Relaxed structures from a DFT study of GaCl3 adsorbed on TiN(111), with a full layer of NH in the places of the next N

They can include metastable forms and reference structures, such as a clean host or a free molecule. Learned potentials proposed many of the starting structures, and made any amorphous part.

A slab (Cl3GaH12N48O12Ti48), relaxed in r2SCAN+rVV10 with the first 48 atoms held:
124
Lattice="10.3475 0 0 -5.1737 8.9612 0 0 0 31" pbc="T T F"
O 1.725 0 5
O 6.898 0 5
O -0.862 1.494 5
O 4.311 1.494 5
O 1.725 2.987 5
O 6.898 2.987 5
O -0.862 4.481 5
O 4.311 4.481 5
O -3.449 5.974 5
O 1.725 5.974 5
O -0.862 7.468 5
O 4.311 7.468 5
Ti 3.449 0 5.95
Ti 8.623 0 5.95
Ti 0.862 1.494 5.95
Ti 6.036 1.494 5.95
Ti -1.725 2.987 5.95
Ti 3.449 2.987 5.95
Ti 0.862 4.481 5.95
Ti 6.036 4.481 5.95
Ti -1.725 5.974 5.95
Ti 3.449 5.974 5.95
Ti -4.311 7.468 5.95
Ti 0.862 7.468 5.95
N 0 0 7.17
N 5.174 0 7.17
N 2.587 1.494 7.17
N 7.761 1.494 7.17
N 0 2.987 7.17
N 5.174 2.987 7.17
N -2.587 4.481 7.17
N 2.587 4.481 7.17
N 0 5.974 7.17
N 5.174 5.974 7.17
N -2.587 7.468 7.17
N 2.587 7.468 7.17
Ti 1.725 0 8.389
Ti 6.898 0 8.389
Ti -0.862 1.494 8.389
Ti 4.311 1.494 8.389
Ti 1.725 2.987 8.389
Ti 6.898 2.987 8.389
Ti -0.862 4.481 8.389
Ti 4.311 4.481 8.389
Ti -3.449 5.974 8.389
Ti 1.725 5.974 8.389
Ti -0.862 7.468 8.389
Ti 4.311 7.468 8.389
N 8.626 0 9.611
N 0.859 1.498 9.611
N 6.038 1.492 9.609
N -1.725 2.991 9.613
N 3.447 2.986 9.61
N 0.859 4.484 9.613
N 6.034 4.476 9.611
N -1.726 5.976 9.611
N 3.45 5.973 9.61
N -4.311 7.467 9.611
N 0.868 7.467 9.609
N -1.725 8.96 9.611
Ti 0.009 0.005 10.838
Ti 2.578 1.492 10.83
Ti 7.763 1.496 10.827
Ti -0.001 2.991 10.836
Ti 5.17 2.975 10.836
Ti -2.591 4.491 10.841
Ti 2.585 4.48 10.825
Ti -0.006 5.985 10.842
Ti 5.178 5.972 10.835
Ti -2.588 7.468 10.833
Ti 2.598 7.465 10.834
Ti 0.005 8.955 10.831
N 6.902 0 12.05
N 4.317 1.493 12.04
N 4.309 4.476 12.048
N 1.724 5.974 12.05
N 4.31 7.466 12.047
N -0.859 1.496 12.054
N 1.722 2.984 12.053
N 6.899 2.987 12.05
N -0.871 4.499 12.059
N -3.447 5.977 12.059
N -0.858 7.465 12.052
N -3.448 8.957 12.056
Ti 3.507 0.033 13.21
Ti 8.635 0.003 13.288
Ti 0.867 1.492 13.309
Ti 6.052 1.498 13.3
Ti -1.722 2.997 13.287
Ti 3.446 2.985 13.286
Ti 0.859 4.488 13.289
Ti 6.036 4.481 13.299
Ti -1.722 5.989 13.296
Ti 3.445 5.968 13.293
Ti 5.998 7.442 13.257
Ti 0.869 7.477 13.303
N 5.187 0.007 14.335
N 7.754 4.486 14.339
N 0.004 5.982 14.344
N 5.154 5.957 14.333
N 2.591 1.474 14.354
N 7.768 1.498 14.352
N -0.003 2.993 14.354
N 5.17 2.979 14.353
N 2.582 4.474 14.351
N 2.595 7.465 14.353
N -5.169 8.956 14.354
N -2.639 7.475 14.574
H -2.898 8.456 14.796
H 5.065 0.009 15.348
H 5.177 6.04 15.35
H 2.691 1.493 15.368
H 7.769 1.478 15.367
H -0.013 2.995 15.37
H 5.162 2.975 15.369
H -2.515 4.437 15.354
H 2.585 4.468 15.367
H -0.024 5.909 15.36
H 2.595 7.46 15.369
H 5.154 8.863 15.368
Ga -2.52 7.139 16.491
Cl -1.463 5.384 17.254
Cl 5.791 7.126 17.321
Cl -1.509 8.926 17.302

A slab (Cl3GaH12N48O12Ti48), relaxed in r2SCAN+rVV10 with the first 48 atoms held:
124
Lattice="10.3475 0 0 -5.1737 8.9612 0 0 0 31" pbc="T T F"
O 1.725 0 5
O 6.898 0 5
O -0.862 1.494 5
O 4.311 1.494 5
O 1.725 2.987 5
O 6.898 2.987 5
O -0.862 4.481 5
O 4.311 4.481 5
O -3.449 5.974 5
O 1.725 5.974 5
O -0.862 7.468 5
O 4.311 7.468 5
Ti 3.449 0 5.95
Ti 8.623 0 5.95
Ti 0.862 1.494 5.95
Ti 6.036 1.494 5.95
Ti -1.725 2.987 5.95
Ti 3.449 2.987 5.95
Ti 0.862 4.481 5.95
Ti 6.036 4.481 5.95
Ti -1.725 5.974 5.95
Ti 3.449 5.974 5.95
Ti -4.311 7.468 5.95
Ti 0.862 7.468 5.95
N 0 0 7.17
N 5.174 0 7.17
N 2.587 1.494 7.17
N 7.761 1.494 7.17
N 0 2.987 7.17
N 5.174 2.987 7.17
N -2.587 4.481 7.17
N 2.587 4.481 7.17
N 0 5.974 7.17
N 5.174 5.974 7.17
N -2.587 7.468 7.17
N 2.587 7.468 7.17
Ti 1.725 0 8.389
Ti 6.898 0 8.389
Ti -0.862 1.494 8.389
Ti 4.311 1.494 8.389
Ti 1.725 2.987 8.389
Ti 6.898 2.987 8.389
Ti -0.862 4.481 8.389
Ti 4.311 4.481 8.389
Ti -3.449 5.974 8.389
Ti 1.725 5.974 8.389
Ti -0.862 7.468 8.389
Ti 4.311 7.468 8.389
N 8.621 0.006 9.609
N 0.861 1.49 9.613
N 6.034 1.497 9.611
N -1.723 2.989 9.61
N 3.447 2.983 9.61
N 0.865 4.481 9.61
N 6.036 4.481 9.611
N -1.719 5.975 9.611
N 3.45 5.974 9.611
N -4.312 7.466 9.611
N 0.863 7.47 9.609
N -1.727 8.959 9.613
Ti 5.172 0.003 10.827
Ti 2.586 1.493 10.837
Ti 7.759 1.504 10.834
Ti 0.003 2.988 10.826
Ti 5.166 2.993 10.839
Ti -2.586 4.485 10.835
Ti 2.594 4.475 10.832
Ti 0.014 5.977 10.837
Ti 5.176 5.974 10.832
Ti -2.592 7.46 10.839
Ti 2.591 7.475 10.831
Ti 5.169 8.952 10.84
N -0.861 1.494 12.049
N 6.901 2.988 12.047
N -0.857 4.482 12.049
N 1.723 5.98 12.042
N 6.896 0.004 12.05
N 4.308 1.496 12.055
N 1.729 2.987 12.054
N 4.316 4.485 12.057
N 6.896 5.975 12.058
N -0.863 7.468 12.05
N 4.313 7.473 12.051
N -3.46 8.944 12.058
Ti 3.4 6.01 13.212
Ti 3.447 0.002 13.287
Ti 8.619 0.007 13.302
Ti 0.864 1.493 13.288
Ti 6.034 1.506 13.288
Ti -1.712 2.992 13.293
Ti 3.454 2.993 13.308
Ti 0.872 4.482 13.287
Ti 6.08 4.465 13.258
Ti -1.719 5.978 13.299
Ti 0.859 7.483 13.3
Ti 6.029 7.47 13.295
N 10.34 0 14.343
N -2.563 4.473 14.333
N -2.589 7.46 14.339
N 2.575 7.477 14.335
N 5.167 0.005 14.352
N 2.584 1.488 14.354
N 7.759 1.503 14.353
N 0.009 2.987 14.351
N 5.176 2.994 14.354
N 2.602 4.493 14.354
N 0.008 5.976 14.353
N 5.189 5.926 14.575
H 4.484 5.197 14.798
H 7.687 4.449 15.349
H 2.627 7.367 15.348
H 0.058 0.009 15.36
H 5.171 0.006 15.368
H 2.572 1.468 15.37
H 7.752 1.498 15.369
H -0.002 2.985 15.367
H 5.26 3.012 15.369
H 2.528 4.565 15.367
H 0.001 5.964 15.369
H -2.599 7.546 15.354
Ga 5.412 6.202 16.492
Cl 6.448 4.448 17.321
Cl 3.36 6.178 17.304
Cl -3.945 7.997 17.254

A slab (Cl3GaH12N48O12Ti48), relaxed in r2SCAN+rVV10 with the first 48 atoms held:
124
Lattice="10.3475 0 0 -5.1737 8.9612 0 0 0 31" pbc="T T F"
O 1.725 0 5
O 6.898 0 5
O -0.862 1.494 5
O 4.311 1.494 5
O 1.725 2.987 5
O 6.898 2.987 5
O -0.862 4.481 5
O 4.311 4.481 5
O -3.449 5.974 5
O 1.725 5.974 5
O -0.862 7.468 5
O 4.311 7.468 5
Ti 3.449 0 5.95
Ti 8.623 0 5.95
Ti 0.862 1.494 5.95
Ti 6.036 1.494 5.95
Ti -1.725 2.987 5.95
Ti 3.449 2.987 5.95
Ti 0.862 4.481 5.95
Ti 6.036 4.481 5.95
Ti -1.725 5.974 5.95
Ti 3.449 5.974 5.95
Ti -4.311 7.468 5.95
Ti 0.862 7.468 5.95
N 0 0 7.17
N 5.174 0 7.17
N 2.587 1.494 7.17
N 7.761 1.494 7.17
N 0 2.987 7.17
N 5.174 2.987 7.17
N -2.587 4.481 7.17
N 2.587 4.481 7.17
N 0 5.974 7.17
N 5.174 5.974 7.17
N -2.587 7.468 7.17
N 2.587 7.468 7.17
Ti 1.725 0 8.389
Ti 6.898 0 8.389
Ti -0.862 1.494 8.389
Ti 4.311 1.494 8.389
Ti 1.725 2.987 8.389
Ti 6.898 2.987 8.389
Ti -0.862 4.481 8.389
Ti 4.311 4.481 8.389
Ti -3.449 5.974 8.389
Ti 1.725 5.974 8.389
Ti -0.862 7.468 8.389
Ti 4.311 7.468 8.389
N 3.455 0 9.611
N 8.625 0 9.611
N 0.863 1.493 9.612
N 6.038 1.494 9.609
N -1.727 2.992 9.611
N 3.45 2.986 9.61
N 0.861 4.479 9.611
N 6.034 4.485 9.612
N -1.727 5.977 9.612
N 3.448 5.97 9.609
N -4.312 7.47 9.611
N 0.863 7.466 9.608
Ti 0.002 0.004 10.834
Ti 2.587 1.493 10.834
Ti 7.766 1.498 10.831
Ti -0.004 2.983 10.836
Ti 5.175 2.987 10.826
Ti -2.588 4.485 10.834
Ti 2.584 4.47 10.834
Ti -0.002 5.975 10.828
Ti 5.169 5.987 10.842
Ti -2.593 7.475 10.838
Ti 2.591 7.465 10.831
Ti 0.018 8.959 10.838
N 4.317 1.495 12.047
N 6.9 2.987 12.049
N -0.863 4.481 12.049
N 4.314 4.479 12.048
N 1.722 5.972 12.047
N -0.861 7.465 12.049
N 1.724 8.957 12.05
N 1.719 0.002 12.057
N -0.857 1.487 12.055
N 1.728 2.987 12.052
N -3.46 5.992 12.062
N 4.315 7.47 12.052
Ti 3.397 8.928 13.231
Ti 3.457 0.005 13.273
Ti 0.914 1.522 13.27
Ti 6.046 1.497 13.292
Ti -1.719 2.988 13.284
Ti 3.463 2.994 13.298
Ti 0.862 4.477 13.29
Ti 6.039 4.49 13.293
Ti -1.728 5.98 13.293
Ti 3.446 5.973 13.279
Ti 0.857 7.462 13.306
Ti 6.031 7.472 13.307
N 2.608 1.502 14.342
N 7.775 1.487 14.349
N 0.001 2.985 14.345
N -2.584 4.476 14.348
N 5.173 5.972 14.334
N -2.59 7.468 14.334
N 2.577 7.458 14.344
N 5.171 0 14.351
N 5.183 2.988 14.356
N 2.59 4.482 14.351
N -0.007 5.97 14.357
N 0.011 0.045 14.579
H 9.69 0.81 14.794
H -2.528 7.518 15.35
H 5.136 -0.001 15.367
H 2.608 1.416 15.357
H 7.752 1.501 15.367
H -0.026 2.955 15.363
H 5.178 2.977 15.372
H 2.589 4.492 15.367
H 7.768 4.455 15.364
H -0.005 5.949 15.373
H 5.092 5.974 15.351
H 2.656 7.432 15.359
Ga -4.949 8.756 16.498
Cl -0.818 1.568 17.31
Cl 4.371 6.99 17.294
Cl -2.902 8.785 17.273

A slab (Cl3GaH12N48O12Ti48), relaxed in rev-vdW-DF2 with the first 48 atoms held:
124
Lattice="10.362 0 0 -5.181 8.9737 0 0 0 31.0434" pbc="T T F"
O 1.727 0 5.007
O 6.908 0 5.007
O -0.863 1.496 5.007
O 4.317 1.496 5.007
O 1.727 2.991 5.007
O 6.908 2.991 5.007
O -0.863 4.487 5.007
O 4.317 4.487 5.007
O -3.454 5.982 5.007
O 1.727 5.982 5.007
O -0.863 7.479 5.007
O 4.317 7.479 5.007
Ti 3.454 0 5.958
Ti 8.635 0 5.958
Ti 0.863 1.496 5.958
Ti 6.045 1.496 5.958
Ti -1.727 2.991 5.958
Ti 3.454 2.991 5.958
Ti 0.863 4.487 5.958
Ti 6.045 4.487 5.958
Ti -1.727 5.982 5.958
Ti 3.454 5.982 5.958
Ti -4.317 7.479 5.958
Ti 0.863 7.479 5.958
N 0 0 7.18
N 5.181 0 7.18
N 2.591 1.496 7.18
N 7.772 1.496 7.18
N 0 2.991 7.18
N 5.181 2.991 7.18
N -2.591 4.487 7.18
N 2.591 4.487 7.18
N 0 5.982 7.18
N 5.181 5.982 7.18
N -2.591 7.479 7.18
N 2.591 7.479 7.18
Ti 1.727 0 8.401
Ti 6.908 0 8.401
Ti -0.863 1.496 8.401
Ti 4.317 1.496 8.401
Ti 1.727 2.991 8.401
Ti 6.908 2.991 8.401
Ti -0.863 4.487 8.401
Ti 4.317 4.487 8.401
Ti -3.454 5.982 8.401
Ti 1.727 5.982 8.401
Ti -0.863 7.479 8.401
Ti 4.317 7.479 8.401
N 3.453 0.002 9.625
N 8.636 -0.001 9.622
N 0.865 1.495 9.625
N 6.049 1.495 9.623
N -1.724 2.992 9.624
N 3.454 2.99 9.625
N 0.861 4.491 9.624
N 6.047 4.487 9.622
N -1.728 5.987 9.626
N 3.453 5.982 9.623
N 0.861 7.482 9.625
N 6.042 7.474 9.624
Ti 0.003 0 10.849
Ti 5.185 2.989 10.846
Ti -2.589 4.49 10.844
Ti 2.586 4.485 10.846
Ti 2.59 7.478 10.843
Ti 5.174 0.009 10.857
Ti 2.589 1.498 10.851
Ti 7.784 1.494 10.851
Ti 0.007 2.994 10.853
Ti -0.001 5.989 10.85
Ti 5.177 5.97 10.852
Ti -2.594 7.489 10.856
N 1.73 0.007 12.073
N 4.316 1.496 12.068
N 9.498 1.493 12.069
N 1.731 2.984 12.072
N 6.912 2.994 12.064
N -0.863 4.489 12.066
N 4.323 4.485 12.065
N -3.452 5.981 12.065
N 1.727 5.982 12.066
N -0.873 7.497 12.079
N 4.314 7.474 12.062
N 1.728 8.971 12.063
Ti 3.456 0.009 13.327
Ti 0.818 1.466 13.286
Ti 6.054 1.502 13.29
Ti -1.718 2.993 13.306
Ti 3.514 3.025 13.25
Ti 0.867 4.485 13.297
Ti 6.059 4.493 13.319
Ti -1.723 5.992 13.308
Ti 3.453 5.981 13.305
Ti 0.861 7.484 13.31
Ti 6.042 7.476 13.285
Ti 3.449 8.969 13.312
N 5.184 0.001 14.36
N 7.768 1.495 14.376
N 0.001 2.989 14.371
N 5.195 2.996 14.37
N -2.583 4.491 14.384
N 2.591 4.472 14.377
N 0.004 5.978 14.375
N 5.183 5.986 14.377
N -2.589 7.482 14.361
N 2.587 7.471 14.384
N 5.163 8.959 14.369
N 2.545 1.505 14.603
H 2.22 2.481 14.812
H 5.212 0.073 15.387
H 7.748 1.493 15.401
H 5.17 2.908 15.394
H 0.034 2.995 15.399
H -2.577 4.474 15.409
H 2.579 4.5 15.405
H 0.008 5.957 15.401
H 5.186 6.006 15.402
H -2.68 7.449 15.386
H 2.587 7.464 15.408
H -5.132 8.905 15.393
Ga 2.649 1.197 16.543
Cl 4.715 1.209 17.338
Cl -3.589 8.392 17.32
Cl 1.622 3.007 17.351

A slab (Cl3GaH12N48O12Ti48), relaxed in vdW-DF2 with the first 48 atoms held:
124
Lattice="10.6041 0 0 -5.3021 9.1834 0 0 0 31.7688" pbc="T T F"
O 1.768 0 5.124
O 7.069 0 5.124
O -0.883 1.531 5.124
O 4.418 1.531 5.124
O 1.768 3.061 5.124
O 7.069 3.061 5.124
O -0.883 4.592 5.124
O 4.418 4.592 5.124
O -3.535 6.122 5.124
O 1.768 6.122 5.124
O -0.883 7.653 5.124
O 4.418 7.653 5.124
Ti 3.534 0 6.098
Ti 8.837 0 6.098
Ti 0.883 1.531 6.098
Ti 6.186 1.531 6.098
Ti -1.768 3.061 6.098
Ti 3.534 3.061 6.098
Ti 0.883 4.592 6.098
Ti 6.186 4.592 6.098
Ti -1.768 6.122 6.098
Ti 3.534 6.122 6.098
Ti -4.418 7.653 6.098
Ti 0.883 7.653 6.098
N 0 0 7.348
N 5.302 0 7.348
N 2.651 1.531 7.348
N 7.953 1.531 7.348
N 0 3.061 7.348
N 5.302 3.061 7.348
N -2.651 4.592 7.348
N 2.651 4.592 7.348
N 0 6.122 7.348
N 5.302 6.122 7.348
N -2.651 7.653 7.348
N 2.651 7.653 7.348
Ti 1.768 0 8.597
Ti 7.069 0 8.597
Ti -0.883 1.531 8.597
Ti 4.418 1.531 8.597
Ti 1.768 3.061 8.597
Ti 7.069 3.061 8.597
Ti -0.883 4.592 8.597
Ti 4.418 4.592 8.597
Ti -3.535 6.122 8.597
Ti 1.768 6.122 8.597
Ti -0.883 7.653 8.597
Ti 4.418 7.653 8.597
N 3.532 0.002 9.85
N 8.838 0 9.847
N 0.884 1.53 9.849
N 6.19 1.529 9.845
N -1.764 3.062 9.849
N 3.533 3.058 9.848
N 0.88 4.595 9.846
N 6.189 4.591 9.844
N -1.768 6.126 9.85
N 3.533 6.123 9.844
N 0.881 7.657 9.85
N 6.183 7.648 9.85
Ti 0.001 0.004 11.105
Ti 5.29 0.012 11.117
Ti 2.645 1.528 11.105
Ti 7.963 1.527 11.101
Ti 0.013 3.063 11.112
Ti 5.311 3.054 11.091
Ti -2.653 4.596 11.096
Ti 2.639 4.595 11.088
Ti -0.001 6.123 11.1
Ti 5.292 6.101 11.107
Ti -2.651 7.664 11.11
Ti 2.654 7.653 11.092
N -0.883 1.529 12.35
N 4.415 1.53 12.348
N 7.071 3.063 12.343
N -0.882 4.592 12.343
N 4.423 4.591 12.336
N 1.768 6.12 12.343
N 7.071 6.118 12.343
N 4.413 7.648 12.338
N 1.766 9.181 12.341
N 1.771 0.013 12.361
N 1.771 3.053 12.351
N -0.891 7.669 12.357
Ti 3.602 3.119 13.512
Ti 0.841 1.497 13.634
Ti 6.192 1.544 13.616
Ti -1.752 3.061 13.617
Ti 0.894 4.587 13.622
Ti 6.21 4.601 13.648
Ti -1.758 6.132 13.621
Ti 3.531 6.128 13.628
Ti 6.184 7.646 13.589
Ti 0.876 7.663 13.619
Ti 3.524 9.179 13.624
Ti 3.537 0.009 13.66
N 5.311 0.002 14.676
N 7.95 1.529 14.688
N -0.003 3.065 14.683
N 5.309 3.065 14.68
N -2.643 4.596 14.698
N 2.655 4.579 14.686
N 0.005 6.118 14.687
N 5.304 6.123 14.689
N -2.65 7.647 14.672
N 2.647 7.647 14.696
N 5.274 9.161 14.678
N 2.563 1.478 14.966
H 2.571 2.481 15.216
H 5.324 0.062 15.697
H 7.938 1.531 15.708
H 5.267 3.007 15.7
H 0.043 3.075 15.705
H -2.625 4.578 15.718
H 2.651 4.605 15.708
H 0.012 6.104 15.708
H 5.308 6.153 15.71
H -2.73 7.591 15.69
H 2.638 7.644 15.716
H 5.305 9.092 15.697
Ga 2.569 1.134 16.971
Cl -3.816 8.489 17.704
Cl 4.684 1.14 17.759
Cl 1.532 2.987 17.775
